Relaxed point defects in AgPt3Sn4 (P-3m1)

Each is one defect in a periodic cell, named by the atoms that it adds and removes. Nearby atoms may have rearranged, and its site needn't be the most stable one. Unless it was free, the lattice is the bulk crystal's, which may come from another functional.

One interstitial H atom (Ag4HPt12Sn16), relaxed in r2SCAN with the lattice free:
33
Lattice="-4.2302 -7.251 -0.0229 -0.0301 -0.0174 -11.1285 12.5947 7.2715 -11.0828" pbc="T T T"
Sn 6.266 1.189 -18.013
Sn 8.376 4.825 -18.006
Pt 4.168 -0.023 -16.678
Pt 6.274 3.609 -16.671
Sn 8.374 2.405 -15.329
Sn 10.494 6.02 -15.314
Pt 4.145 -0.036 -13.935
Pt 6.272 3.61 -13.935
Pt 10.444 3.601 -13.909
Sn -0.093 -2.483 -12.759
Sn 6.271 1.191 -12.778
Sn 2.056 1.147 -12.702
Sn 8.355 4.815 -12.679
Ag 2.006 -3.542 -11.13
Ag 0.039 -0.136 -11.13
Ag 4.219 0.007 -11.124
H 7.335 1.806 -11.107
Ag 10.451 3.605 -11.09
Sn 2.138 -1.195 -9.5
Sn 4.219 2.427 -9.535
Sn 10.545 6.047 -9.512
Sn 8.399 2.42 -9.436
Pt -2.1 -3.641 -8.324
Pt 0.003 -0.036 -8.302
Pt 4.226 0.011 -8.305
Pt 6.304 3.628 -8.279
Sn -0.029 -2.446 -6.923
Sn 2.106 1.177 -6.9
Pt -2.123 -3.655 -5.582
Pt 0.001 -0.035 -5.565
Sn 2.104 -1.214 -4.208
Sn 4.2 2.414 -4.208
Pt 0.001 -0.037 -2.829
